Relaxed crystal structures

TlPaS3 (Pnma), relaxed in r2SCAN+rVV10:
{"group": "Pnma", "cell": {"a": 7.265, "b": 10.313, "c": 7.247}, "sites": [["Tl", "4c", 0.0396, 0.25, 0.0056], ["Pa", "4b", 0, 0, 0.5], ["S", "4c", 0.9942, 0.25, 0.5704], ["S", "8d", 0.2068, 0.9648, 0.7933]]}

TlPaS3 (Fd-3m), relaxed in r2SCAN+rVV10:
{"group": "Fd-3m", "origin": 2, "cell": {"a": 13.519}, "sites": [["Tl", "16d", 0.5, 0.5, 0.5], ["Pa", "16c", 0, 0, 0], ["S", "48f", 0.331, 0.125, 0.125]]}

TlTaS3 (P63mc), relaxed in r2SCAN+rVV10:
{"group": "P6_3mc", "cell": {"a": 6.883, "c": 5.955}, "sites": [["Tl", "2b", "1/3", "2/3", 0.76], ["Ta", "2a", 0, 0, 0.0502], ["S", "6c", 0.1649, 0.3298, 0.2561]]}

TlAuS2 (P4/mbm), relaxed in r2SCAN+rVV10:
{"group": "P4/mbm", "cell": {"a": 7.451, "c": 3.491}, "sites": [["Tl", "2b", 0, 0, 0.5], ["Au", "2c", 0, 0.5, 0.5], ["S", "4g", 0.1512, 0.6512, 0]]}

TlVS3 (P63mc), relaxed in r2SCAN+rVV10:
{"group": "P6_3mc", "cell": {"a": 6.747, "c": 5.577}, "sites": [["Tl", "2b", "1/3", "2/3", 0.755], ["V", "2a", 0, 0, 0.0626], ["S", "6c", 0.1624, 0.3248, 0.2495]]}

TlAuS2 (P4/mbm), relaxed in PBEsol:
{"group": "P4/mbm", "cell": {"a": 7.402, "c": 3.485}, "sites": [["Tl", "2b", 0, 0, 0.5], ["Au", "2c", 0, 0.5, 0.5], ["S", "4g", 0.1513, 0.6513, 0]]}
